Relaxed point defects in MoS4B2 (P-6)

Each is one defect in a periodic cell, named by the atoms that it adds and removes. Nearby atoms may have rearranged, and its site needn't be the most stable one. Unless it was free, the lattice is the bulk crystal's, which may come from another functional.

One interstitial S atom (B42Mo21S85, charge +1, atomic moments summing to 0.7 μB), loosely relaxed in r2SCAN+rVV10:
148
Lattice="0 0 13.6068 12.2856 7.0931 0 0 14.1862 0" pbc="T T T"
Mo 1.7 5.137 0.008
Mo 2.89 13.087 0.007
Mo 7.696 17.237 0.008
Mo 2.032 1.964 0.15
Mo 4.781 4.349 0.151
Mo 5.473 14.962 0.15
S 4.095 2.363 0.811
S 10.488 6.732 1.544
S 7.641 7.802 1.546
S 4.684 8.827 1.544
S 1.743 9.809 1.509
S 9.897 9.805 1.545
S 7.033 10.759 1.545
S 9.399 12.807 1.545
S 11.719 14.863 1.511
S 11.109 17.883 1.511
S 8.246 4.767 1.564
S 2.328 6.84 1.556
S 4.102 11.754 1.562
S 12.226 11.846 1.563
S 1.103 12.779 1.555
S 8.857 15.843 1.556
S 0.361 1.64 1.704
S 5.339 5.957 1.705
S 6.587 13.676 1.705
S 2.72 3.939 1.758
S 3.419 14.569 1.755
S 6.149 16.953 1.756
S 0.592 3.043 5.112
S 3.521 4.052 5.133
S 6.436 5.061 5.112
S 1.173 6.075 5.1
S 9.358 6.077 5.099
S 4.095 7.091 5.102
S 7.016 8.108 5.104
S 1.758 9.116 5.099
S 9.949 9.115 5.104
S 4.681 10.138 5.099
S 7.61 11.151 5.104
S 2.345 12.164 5.1
S 10.536 12.159 5.099
S 5.261 13.177 5.112
S 0.004 14.187 5.102
S 8.19 14.189 5.102
S 2.923 15.209 5.132
S 11.113 15.201 5.099
S 5.846 16.206 5.133
S 8.771 17.228 5.1
S 11.705 18.243 5.099
B 0 4.729 5.94
B 2.925 5.745 5.947
B 5.847 6.753 5.939
B 0.583 7.765 5.93
B 8.773 7.765 5.934
B 3.512 8.781 5.935
B 11.703 8.78 5.939
B 6.433 9.799 5.934
B 1.173 10.808 5.93
B 9.365 10.808 5.934
B 4.094 11.821 5.94
B 7.02 12.838 5.939
B 1.752 13.847 5.947
B 9.944 13.846 5.935
B 7.608 15.873 5.947
B 10.529 16.891 5.93
B 8.191 18.914 5.94
B 11.115 19.93 5.935
B 2.339 2.707 5.962
B 5.27 3.713 5.962
B 4.676 14.858 5.962
B 2.339 2.705 7.687
B 5.269 3.714 7.688
B -0.001 4.729 7.666
B 8.191 4.728 7.666
B 2.924 5.744 7.675
B 5.848 6.754 7.667
B 0.582 7.765 7.656
B 8.773 7.765 7.66
B 3.512 8.781 7.662
B 11.703 8.78 7.667
B 6.434 9.799 7.66
B 1.174 10.807 7.656
B 9.364 10.807 7.66
B 4.094 11.821 7.666
B 7.02 12.837 7.667
B 1.753 13.846 7.675
B 9.944 13.847 7.662
B 4.678 14.858 7.687
B 7.608 15.874 7.675
B 10.529 16.892 7.656
B 11.115 19.93 7.662
S 0.58 3.044 8.509
S 3.513 4.059 8.518
S 6.443 5.07 8.509
S 1.166 6.082 8.503
S 9.36 6.079 8.499
S 4.097 7.096 8.505
S 12.284 7.092 8.505
S 7.018 8.111 8.49
S 1.755 9.114 8.486
S 9.945 9.114 8.491
S 4.681 10.135 8.499
S 7.613 11.148 8.491
S 2.343 12.154 8.503
S 10.534 12.159 8.499
S 5.266 13.166 8.509
S 8.194 14.185 8.505
S 2.921 15.199 8.518
S 11.113 15.204 8.486
S 5.855 16.209 8.518
S 8.781 17.23 8.503
S 11.708 18.241 8.486
S 11.097 17.892 11.949
S 0.547 1.68 11.984
S 0.013 4.712 11.994
S 8.173 4.723 11.991
S 5.279 5.777 11.984
S 2.36 6.75 11.991
S 10.528 6.755 11.967
S 7.621 7.763 11.979
S 4.684 8.78 11.969
S 1.758 9.812 11.951
S 9.942 9.809 11.98
S 7.01 10.796 11.98
S 4.102 11.837 11.993
S 9.359 12.83 11.97
S 1.164 12.853 11.99
S 6.462 13.818 11.983
S 11.714 14.847 11.951
S 8.762 15.859 11.991
S 2.933 3.703 12.198
S 3.518 14.873 12.198
S 5.839 16.888 12.198
Mo 1.176 8.126 13.535
Mo 3.511 10.13 13.545
Mo 0.56 11.139 13.534
Mo 11.116 13.168 13.547
Mo 10.547 16.195 13.536
Mo 9.944 19.251 13.544
Mo 7.036 6.115 13.598
Mo 4.114 7.131 13.594
Mo 12.239 7.085 13.593
Mo 9.365 8.112 13.555
Mo 6.441 9.109 13.556
Mo 11.662 10.123 13.598
Mo 8.765 11.144 13.556
Mo 5.875 12.127 13.597
Mo 8.217 14.148 13.595

Mo in place of one B atom (B41Mo22S84, charge +1, atomic moments summing to 1.7 μB), loosely relaxed in r2SCAN+rVV10:
147
Lattice="0 0 13.6068 12.2856 7.0931 0 0 14.1862 0" pbc="T T T"
Mo 7.025 6.082 0.004
Mo 9.366 8.108 0
Mo 6.436 9.116 0.009
Mo 3.504 10.135 0.007
Mo 0.573 11.155 0.001
Mo 5.847 12.161 0
Mo 9.941 19.256 0.001
S 0.587 1.69 1.566
S 2.911 3.715 1.556
S -0.001 4.729 1.566
S 8.19 4.73 1.589
S 5.259 5.744 1.581
S 2.339 6.756 1.573
S 10.535 6.76 1.585
S 7.615 7.768 1.588
S 4.679 8.78 1.588
S 1.747 9.805 1.581
S 9.949 9.807 1.573
S 7.018 10.812 1.581
S 4.093 11.83 1.584
S 1.165 12.844 1.58
S 9.359 12.842 1.575
S 6.436 13.858 1.577
S 3.513 14.869 1.564
S 11.703 14.86 1.573
S 8.774 15.876 1.582
S 5.845 16.9 1.572
S 11.106 17.901 1.582
S 3.664 3.793 4.905
S 0.886 6.174 4.892
S 0.573 3.026 4.996
S 6.436 5.065 5.134
S 9.346 6.063 5.107
S 1.749 9.105 5.141
S 9.917 9.094 5.087
S 7.566 11.109 5.122
S 2.33 12.119 5.108
S 10.444 12.121 5.075
S 5.258 13.126 5.102
S 8.183 14.154 5.1
S 2.912 15.104 5.078
S 11.037 15.251 5.102
S 5.916 16.136 5.1
S 8.755 17.231 5.114
S 11.692 18.233 5.116
S 12.277 21.253 5.074
S 6.983 8.08 5.152
S 4.651 10.091 5.151
S 4.055 7.044 5.259
B 2.363 2.627 5.819
B 12.209 11.824 5.823
B 5.337 3.627 5.904
B 8.76 7.743 5.949
B 0.489 7.808 5.903
B 11.688 8.758 5.889
B 9.315 10.776 5.935
B 7.006 12.807 5.949
B 1.739 13.798 5.93
B 9.914 13.835 5.926
B 4.688 14.815 5.923
B 11.102 19.921 5.938
B 5.821 6.733 6.029
B 3.492 8.749 6.031
B 6.404 9.77 5.979
B 1.157 10.795 5.957
B 4.078 11.794 5.96
B 7.63 15.831 5.951
B 10.488 16.91 5.954
B 8.182 18.906 5.959
Mo 2.576 5.338 6.253
B 2.318 2.685 7.577
B 5.332 3.684 7.639
B 0.546 7.813 7.639
B 11.697 8.767 7.617
B 12.276 11.792 7.581
B 4.683 14.846 7.647
B 8.787 7.757 7.674
B 6.429 9.792 7.704
B 1.157 10.821 7.683
B 9.35 10.786 7.657
B 4.086 11.83 7.684
B 7.015 12.825 7.676
B 1.737 13.832 7.655
B 9.936 13.838 7.652
B 7.626 15.85 7.677
B 10.511 16.904 7.677
B 8.203 18.906 7.685
B 11.11 19.929 7.666
B 5.892 6.753 7.756
B 3.503 8.824 7.758
B 3.058 5.897 8.186
S 0.596 3.045 8.427
S -0.001 0.01 8.492
S 3.559 4.031 8.464
S 6.456 5.036 8.535
S 1.14 6.111 8.487
S 9.367 6.075 8.519
S 7.061 8.114 8.544
S 1.72 9.126 8.528
S 9.967 9.111 8.486
S 7.615 11.145 8.518
S 10.551 12.147 8.468
S 2.334 12.169 8.523
S 5.256 13.178 8.512
S 8.198 14.165 8.517
S 2.916 15.215 8.458
S 11.095 15.202 8.496
S 5.86 16.186 8.495
S 8.774 17.22 8.527
S 11.696 18.251 8.512
S 4.676 10.175 8.558
S 4.205 7.216 8.752
S 0.58 1.684 12.006
S 2.923 3.717 12.007
S 8.191 4.734 12.022
S 5.269 5.752 12.023
S 2.342 6.769 12.014
S 10.526 6.757 12.018
S 7.61 7.769 12.034
S 4.684 8.79 12.034
S 1.754 9.812 12.031
S 9.936 9.801 12.02
S 7.012 10.805 12.031
S 4.095 11.822 12.026
S 12.28 11.825 12.005
S 1.164 12.836 12.019
S 9.353 12.839 12.017
S 6.438 13.85 12.021
S 3.518 14.856 12.016
S 11.704 14.868 12.023
S 8.775 15.878 12.02
S 5.854 16.9 12.021
S 11.106 17.904 12.027
Mo 2.334 2.025 13.583
Mo 4.673 4.062 13.595
Mo 1.749 5.069 13.586
Mo 4.093 7.095 13.603
Mo 12.279 7.094 13.597
Mo 1.172 8.112 13.602
Mo 11.697 10.133 13.589
Mo 8.772 11.154 13.603
Mo 2.921 13.174 13.601
Mo 11.116 13.175 13.595
Mo 8.189 14.194 13.602
Mo 5.268 15.206 13.596
Mo 10.528 16.213 13.605
Mo 7.604 17.232 13.605

Mo in place of one B atom (B41Mo22S84, charge -1), loosely relaxed in r2SCAN+rVV10:
147
Lattice="0 0 13.6068 12.2856 7.0931 0 0 14.1862 0" pbc="T T T"
Mo 7.019 6.104 0.01
Mo 4.088 7.12 0.008
Mo 1.165 8.136 0.003
Mo 9.362 8.137 0.004
Mo 6.43 9.144 0.016
Mo 3.501 10.165 0.017
Mo 0.569 11.18 0.006
Mo 8.769 11.184 -0.001
Mo 5.845 12.187 0.005
Mo 2.919 13.197 0.001
Mo 10.523 16.236 0.001
Mo 7.603 17.252 0.001
Mo 9.937 19.283 0.005
S 0.58 1.715 1.575
S 2.908 3.741 1.568
S 8.185 4.752 1.593
S 5.255 5.77 1.592
S 2.334 6.783 1.586
S 10.529 6.786 1.589
S 7.611 7.793 1.592
S 4.674 8.806 1.6
S 1.742 9.83 1.59
S 9.944 9.834 1.577
S 7.015 10.839 1.586
S 12.279 11.849 1.577
S 4.092 11.858 1.595
S 1.162 12.87 1.587
S 9.354 12.869 1.581
S 6.433 13.882 1.585
S 3.512 14.894 1.571
S 11.699 14.885 1.581
S 8.77 15.898 1.587
S 5.843 16.925 1.579
S 11.101 17.924 1.585
S 0.581 3.001 5.028
S 3.612 3.826 4.999
S 0.951 6.111 5.001
S 9.342 6.036 5.104
S 9.933 9.074 5.078
S 4.656 10.073 5.148
S 7.566 11.087 5.104
S 2.323 12.072 5.099
S 10.442 12.096 5.054
S 5.254 13.107 5.081
S 8.177 14.131 5.081
S 2.907 15.069 5.06
S 11.025 15.217 5.085
S 5.9 16.116 5.076
S 8.735 17.216 5.107
S 11.691 18.194 5.116
S 12.277 21.222 5.073
S 6.41 5.059 5.155
S 6.998 8.066 5.154
S 1.757 9.052 5.163
S 4.053 7.021 5.299
B 2.375 2.585 5.846
B 5.298 3.595 5.903
B 0.472 7.748 5.906
B 8.78 7.734 5.932
B 11.711 8.749 5.887
B 9.316 10.76 5.913
B 4.082 11.776 5.935
B 12.193 11.807 5.85
B 7.002 12.786 5.921
B 1.742 13.755 5.913
B 9.909 13.801 5.907
B 4.678 14.795 5.902
B 7.609 15.806 5.927
B 10.47 16.873 5.937
B 11.103 19.888 5.928
B 6.409 9.756 5.963
B 1.16 10.735 5.956
B 8.153 18.892 5.956
B 5.809 6.746 6.052
B 3.523 8.713 6.052
Mo 2.645 5.385 6.596
B 2.365 2.595 7.584
B 5.281 3.603 7.62
B 0.479 7.731 7.623
B 11.726 8.761 7.616
B 9.336 10.771 7.636
B 12.205 11.797 7.587
B 7.008 12.805 7.648
B 1.742 13.771 7.639
B 9.915 13.8 7.636
B 4.676 14.816 7.629
B 8.831 7.755 7.652
B 6.44 9.791 7.686
B 1.158 10.753 7.682
B 4.092 11.831 7.656
B 7.606 15.815 7.653
B 10.481 16.867 7.662
B 8.172 18.891 7.682
B 11.111 19.895 7.656
B 5.951 6.776 7.784
B 3.533 8.852 7.786
B 3.445 6.37 7.923
S 0.6 3.013 8.425
S 3.55 3.9 8.366
S 1.037 6.062 8.368
S 6.43 5.016 8.534
S 9.368 6.052 8.501
S 7.143 8.128 8.524
S 1.713 9.065 8.529
S 9.989 9.095 8.464
S 4.695 10.223 8.538
S 7.605 11.126 8.49
S 2.328 12.113 8.5
S 10.485 12.103 8.462
S 5.257 13.163 8.481
S 8.185 14.138 8.486
S 0.001 14.156 8.473
S 2.904 15.115 8.45
S 11.049 15.185 8.481
S 5.869 16.138 8.475
S 8.748 17.199 8.504
S 11.686 18.208 8.495
S 4.392 7.399 8.935
S 0.576 1.71 12.013
S 2.917 3.744 12.018
S 8.185 4.758 12.026
S 5.262 5.777 12.031
S 2.339 6.793 12.021
S 10.523 6.783 12.023
S 7.603 7.794 12.041
S 4.677 8.819 12.047
S 1.752 9.835 12.039
S 9.934 9.828 12.025
S 7.008 10.83 12.034
S 4.091 11.848 12.031
S 12.278 11.852 12.012
S 1.163 12.862 12.024
S 9.351 12.867 12.019
S 6.432 13.874 12.021
S 3.514 14.884 12.023
S 11.702 14.892 12.024
S 8.772 15.901 12.021
S 5.847 16.926 12.025
S 11.103 17.927 12.031
Mo 2.33 2.048 13.595
Mo 4.67 4.087 13.605
Mo 1.745 5.097 13.598
Mo 12.276 7.118 13.604
Mo 11.696 10.161 13.597
Mo 11.11 13.202 13.601
Mo 8.18 14.218 13.604
Mo 5.267 15.231 13.602

Mo in place of one B atom (B41Mo22S84, charge -3), loosely relaxed in r2SCAN+rVV10:
147
Lattice="0 0 13.6068 12.2856 7.0931 0 0 14.1862 0" pbc="T T T"
Mo 2.246 2 0.006
Mo 4.584 4.038 0.025
Mo 1.662 5.047 0.013
Mo 6.931 6.058 0.015
Mo 4.005 7.077 0.017
Mo 1.084 8.092 0.005
Mo 9.274 8.086 0.006
Mo 6.337 9.095 0.006
Mo 11.611 10.118 0.005
Mo 8.681 11.13 0.003
Mo 11.024 13.158 0.003
Mo 5.181 15.186 -0.001
Mo 10.437 16.192 -0.001
Mo 7.514 17.216 0.011
Mo 9.851 19.237 0.004
S 0.49 1.66 1.59
S 2.824 3.687 1.598
S 8.105 4.714 1.602
S 5.176 5.729 1.608
S 2.248 6.742 1.597
S 10.446 6.74 1.592
S 7.519 7.753 1.59
S 4.588 8.769 1.598
S 1.665 9.793 1.58
S 9.852 9.785 1.586
S 6.92 10.795 1.582
S 4.009 11.806 1.577
S 12.19 11.807 1.594
S 1.077 12.821 1.577
S 9.262 12.823 1.584
S 6.351 13.835 1.576
S 3.429 14.83 1.571
S 11.614 14.846 1.583
S 8.685 15.857 1.59
S 5.76 16.87 1.602
S 11.021 17.881 1.582
S 5.469 12.969 4.808
S 2.746 15.329 4.824
S 2.374 12.112 4.88
S 0.542 3.083 5.119
S 3.571 4.041 5.129
S 6.482 5.058 5.144
S 1.21 6.06 5.126
S 9.393 6.056 5.138
S 4.142 7.057 5.132
S 7.067 8.083 5.139
S 1.827 9.08 5.116
S 9.994 9.089 5.141
S 4.733 10.044 5.12
S 7.712 11.074 5.111
S 10.558 12.17 5.127
S 8.249 14.206 5.119
S 11.173 15.203 5.13
S 8.843 17.229 5.142
S 11.752 18.249 5.114
S 12.26 21.258 5.124
S 5.919 16.215 5.214
B 4.174 11.858 5.734
B 1.845 13.869 5.734
B 2.305 2.713 5.874
B 1.248 10.811 5.876
B 7.095 12.772 5.862
B 5.34 3.67 5.999
B 0.003 4.737 5.964
B 2.976 5.705 5.956
B 5.902 6.736 5.968
B 8.819 7.74 5.969
B 0.644 7.756 5.952
B 3.586 8.74 5.982
B 11.723 8.754 5.984
B 6.479 9.763 5.972
B 9.412 10.775 5.961
B 9.98 13.857 5.952
B 7.636 15.899 5.995
B 10.598 16.905 5.953
B 8.224 18.905 5.97
B 11.146 19.936 5.986
Mo 4.401 14.478 6.372
B 3.945 12.508 7.271
B 2.517 13.737 7.274
B 2.343 2.704 7.606
B 1.276 10.839 7.603
B 7.088 12.809 7.598
B 5.334 3.754 7.724
B 0.026 4.726 7.689
B 2.979 5.708 7.681
B 5.902 6.761 7.695
B 8.823 7.736 7.693
B 0.659 7.769 7.677
B 11.705 8.733 7.717
B 3.62 8.762 7.714
B 6.449 9.755 7.703
B 9.381 10.794 7.682
B 10.002 13.854 7.679
B 7.728 15.907 7.721
B 10.634 16.92 7.675
B 8.231 18.922 7.694
B 11.168 19.974 7.719
B 4.978 15.116 8.15
S 2.42 12.166 8.41
S 5.363 13.195 8.388
S 2.985 15.234 8.376
S 0.616 3.041 8.498
S 3.536 4.017 8.492
S 6.485 5.105 8.535
S 9.388 6.047 8.523
S 1.218 6.071 8.511
S 4.129 7.035 8.522
S 7.102 8.088 8.507
S 1.829 9.129 8.475
S 9.956 9.142 8.51
S 7.646 11.151 8.483
S 10.568 12.162 8.516
S 8.247 14.171 8.497
S 11.183 15.208 8.499
S 8.907 17.248 8.527
S 11.819 18.255 8.479
S 12.153 7.136 8.639
S 4.8 9.957 8.618
S 6.101 16.408 8.741
S 0.492 1.669 12.023
S 2.833 3.698 12.042
S 8.096 4.716 12.027
S 5.173 5.724 12.04
S 2.257 6.737 12.035
S 10.437 6.741 12.019
S 7.516 7.745 12.035
S 4.59 8.752 12.026
S 1.665 9.784 12.024
S 9.853 9.782 12.033
S 6.926 10.782 12.025
S 4.007 11.799 12.01
S 12.199 11.806 12.028
S 1.075 12.818 12.009
S 9.267 12.818 12.024
S 6.347 13.839 12.008
S 3.426 14.846 12.019
S 11.618 14.843 12.03
S 8.68 15.867 12.019
S 5.752 16.889 12.047
S 11.014 17.884 12.022
Mo 12.19 7.07 13.601
Mo 3.422 10.108 13.604
Mo 0.487 11.133 13.602
Mo 5.762 12.148 13.598
Mo 2.832 13.15 13.595
Mo 8.095 14.177 13.6

Mo in place of one B atom (B41Mo22S84, charge -2, atomic moments summing to 0.8 μB), loosely relaxed in r2SCAN+rVV10:
147
Lattice="0 0 13.6068 12.2856 7.0931 0 0 14.1862 0" pbc="T T T"
Mo 2.243 2.003 0.005
Mo 4.581 4.035 0.023
Mo 1.657 5.049 0.013
Mo 6.924 6.061 0.013
Mo 4.003 7.078 0.015
Mo 1.086 8.092 0.004
Mo 9.268 8.093 0.005
Mo 6.341 9.102 0.005
Mo 11.613 10.119 0.005
Mo 8.681 11.13 0.002
Mo 11.02 13.147 0.003
Mo 10.436 16.191 -0.001
Mo 7.515 17.211 0.011
Mo 9.851 19.244 0.003
S 0.488 1.664 1.584
S 2.819 3.688 1.594
S 8.101 4.71 1.591
S 5.17 5.724 1.6
S 2.248 6.74 1.595
S 10.444 6.742 1.582
S 7.517 7.75 1.585
S 4.585 8.764 1.591
S 1.661 9.789 1.576
S 9.851 9.785 1.582
S 6.918 10.793 1.579
S 4.005 11.805 1.573
S 12.188 11.804 1.594
S 1.074 12.821 1.571
S 9.261 12.819 1.585
S 6.349 13.834 1.565
S 3.424 14.827 1.563
S 11.611 14.839 1.576
S 8.683 15.85 1.582
S 5.755 16.866 1.594
S 11.018 17.88 1.573
S 5.474 12.951 4.801
S 2.731 15.327 4.819
S 2.368 12.107 4.874
S 0.55 3.08 5.123
S 3.576 4.046 5.128
S 6.487 5.063 5.143
S 1.213 6.06 5.127
S 9.393 6.059 5.138
S 4.145 7.061 5.132
S 7.069 8.087 5.14
S 1.826 9.077 5.114
S 9.995 9.093 5.143
S 4.731 10.046 5.127
S 7.712 11.078 5.116
S 10.563 12.167 5.129
S 8.254 14.207 5.118
S 11.175 15.201 5.13
S 8.845 17.232 5.139
S 11.748 18.247 5.112
S 12.258 21.258 5.127
S 5.929 16.226 5.224
B 4.166 11.842 5.729
B 1.831 13.86 5.728
B 2.314 2.721 5.877
B 1.242 10.804 5.872
B 7.104 12.78 5.865
B 5.341 3.692 5.996
B 0.011 4.737 5.968
B 2.978 5.712 5.957
B 5.903 6.741 5.971
B 8.821 7.743 5.973
B 0.645 7.754 5.953
B 3.582 8.739 5.984
B 11.725 8.757 5.987
B 6.482 9.765 5.977
B 9.417 10.779 5.966
B 9.988 13.854 5.955
B 7.656 15.902 5.993
B 10.599 16.902 5.954
B 8.229 18.908 5.973
B 11.144 19.932 5.988
Mo 4.413 14.486 6.326
B 3.935 12.507 7.268
B 2.517 13.727 7.265
B 2.363 2.708 7.61
B 1.27 10.831 7.597
B 7.09 12.827 7.604
B 5.337 3.769 7.721
B 0.037 4.724 7.692
B 2.981 5.714 7.682
B 5.903 6.767 7.698
B 8.826 7.74 7.698
B 0.661 7.768 7.679
B 11.708 8.733 7.719
B 3.618 8.763 7.715
B 6.449 9.758 7.706
B 9.383 10.801 7.687
B 10.01 13.852 7.682
B 7.741 15.909 7.718
B 10.637 16.918 7.677
B 8.235 18.924 7.697
B 11.168 19.972 7.719
B 4.959 15.096 8.181
S 2.417 12.164 8.399
S 5.345 13.197 8.416
S 2.994 15.214 8.397
S 0.631 3.03 8.502
S 3.544 4.02 8.494
S 6.488 5.108 8.538
S 9.391 6.049 8.527
S 1.223 6.071 8.514
S 4.131 7.039 8.526
S 7.104 8.094 8.512
S 1.829 9.131 8.476
S 9.958 9.146 8.516
S 7.639 11.162 8.487
S 10.576 12.159 8.521
S 8.25 14.175 8.499
S 11.186 15.207 8.502
S 8.909 17.249 8.529
S 11.82 18.254 8.479
S 12.157 7.134 8.637
S 4.798 9.964 8.617
S 6.095 16.403 8.712
S 0.489 1.673 12.024
S 2.827 3.698 12.043
S 8.094 4.713 12.033
S 5.166 5.722 12.043
S 2.254 6.736 12.035
S 10.435 6.743 12.025
S 7.514 7.745 12.037
S 4.586 8.752 12.031
S 1.661 9.783 12.029
S 9.853 9.783 12.034
S 6.923 10.783 12.024
S 4.004 11.801 12.011
S 12.196 11.804 12.027
S 1.071 12.818 12.013
S 9.267 12.814 12.021
S 6.344 13.835 12.012
S 3.417 14.845 12.019
S 11.613 14.837 12.036
S 8.678 15.86 12.024
S 11.012 17.883 12.028
S 5.749 16.888 12.053
Mo 12.194 7.076 13.6
Mo 3.426 10.117 13.605
Mo 0.487 11.132 13.602
Mo 5.758 12.143 13.597
Mo 2.833 13.148 13.593
Mo 8.101 14.168 13.599
Mo 5.174 15.185 13.602

Mo in place of one S atom (B42Mo22S83, charge +2), relaxed in r2SCAN+rVV10:
147
Lattice="0 0 13.6068 12.2856 7.0931 0 0 14.1862 0" pbc="T T T"
Mo 2.334 2.045 0.027
Mo 1.635 5.071 0.034
Mo 12.282 7.113 0.037
Mo 1.191 8.101 0.019
Mo 0.587 11.152 0.049
Mo 8.787 11.159 0.041
Mo 2.932 13.184 0.043
Mo 8.213 14.21 0.015
Mo 5.273 15.218 0.05
Mo 10.53 16.185 0.033
Mo 4.65 4.083 0.073
Mo 7.027 6.089 0.087
Mo 4.088 7.087 0.068
Mo 9.403 8.128 0.073
Mo 6.449 9.119 0.074
Mo 3.524 10.14 0.054
Mo 5.866 12.174 0.05
Mo 7.603 17.243 0.063
Mo 9.945 19.258 0.073
S 0.585 1.755 1.588
S 2.82 3.744 1.625
S 2.287 6.729 1.625
S 10.558 6.762 1.648
S 4.678 8.779 1.649
S 1.758 9.796 1.613
S 7.024 10.818 1.629
S 4.106 11.838 1.632
S 1.17 12.856 1.624
S 6.462 13.872 1.621
S 11.749 14.719 1.581
S 3.512 14.881 1.612
S 8.784 15.879 1.623
S 5.832 16.913 1.638
S 11.12 17.866 1.624
S 8.196 4.73 1.663
S 5.252 5.753 1.663
S 7.645 7.785 1.654
S 10.023 9.911 1.721
S 9.361 12.838 1.67
Mo 11.515 11.852 1.897
S 0.597 3.039 5.072
S 3.532 4.046 5.076
S 6.447 5.058 5.075
S 1.172 6.063 5.068
S 9.363 6.07 5.072
S 4.103 7.086 5.066
S 7.018 8.099 5.082
S 1.765 9.11 5.076
S 9.949 9.095 5.076
S 4.686 10.129 5.073
S 7.615 11.139 5.072
S 10.566 12.14 5.051
S 2.352 12.151 5.074
S 5.27 13.163 5.07
S 0.01 14.179 5.066
S 8.196 14.18 5.054
S 2.932 15.193 5.079
S 11.122 15.207 5.061
S 5.859 16.199 5.08
S 8.781 17.228 5.067
S 11.715 18.242 5.078
B 2.36 2.695 5.905
B 5.283 3.706 5.913
B 0.023 4.715 5.911
B 2.943 5.733 5.898
B 5.852 6.742 5.912
B 8.769 7.748 5.91
B 0.588 7.765 5.896
B 3.519 8.772 5.909
B 11.708 8.766 5.901
B 6.435 9.785 5.91
B 1.18 10.803 5.911
B 9.363 10.784 5.886
B 4.102 11.813 5.913
B 7.026 12.83 5.901
B 1.761 13.838 5.911
B 9.949 13.856 5.873
B 4.688 14.85 5.912
B 7.615 15.872 5.902
B 10.533 16.896 5.902
B 8.195 18.909 5.912
B 11.12 19.926 5.909
B 2.348 2.697 7.634
B 5.279 3.706 7.639
B 0.009 4.72 7.636
B 2.931 5.735 7.632
B 5.853 6.744 7.64
B 0.59 7.757 7.626
B 8.776 7.756 7.637
B 3.518 8.772 7.637
B 11.711 8.773 7.632
B 6.439 9.789 7.636
B 1.18 10.801 7.638
B 9.374 10.802 7.62
B 4.102 11.814 7.64
B 7.028 12.83 7.629
B 1.76 13.839 7.639
B 9.953 13.834 7.61
B 4.687 14.85 7.639
B 7.617 15.868 7.631
B 10.535 16.888 7.629
B 8.196 18.908 7.639
B 11.12 19.924 7.637
S 11.117 15.19 8.444
S 0.593 3.034 8.467
S 3.521 4.048 8.465
S 6.445 5.059 8.479
S 1.176 6.072 8.465
S 9.366 6.073 8.476
S 4.1 7.084 8.474
S 7.023 8.102 8.471
S 1.759 9.105 8.464
S 9.954 9.113 8.455
S 4.688 10.127 8.476
S 7.623 11.142 8.456
S 2.35 12.152 8.477
S 10.54 12.154 8.453
S 5.276 13.163 8.474
S 0.007 14.181 8.473
S 8.206 14.177 8.456
S 2.93 15.195 8.468
S 5.863 16.199 8.469
S 8.785 17.22 8.47
S 11.711 18.234 8.467
S 12.274 11.823 11.942
S 0.617 1.671 12.007
S 9.921 9.796 12.042
S 9.289 12.825 11.975
S 11.742 14.929 11.975
S 2.896 3.76 12.084
S 8.188 4.749 12.095
S 5.271 5.754 12.101
S 2.347 6.738 12.07
S 10.522 6.764 12.084
S 7.635 7.765 12.112
S 4.694 8.77 12.091
S 1.778 9.821 12.071
S 7.015 10.797 12.09
S 4.11 11.828 12.074
S 1.17 12.842 12.071
S 6.437 13.874 12.063
S 3.527 14.873 12.069
S 8.769 15.904 12.058
S 5.834 16.93 12.092
S 11.105 17.91 12.088
Mo 11.085 13.204 13.445
Mo 11.705 10.142 13.543
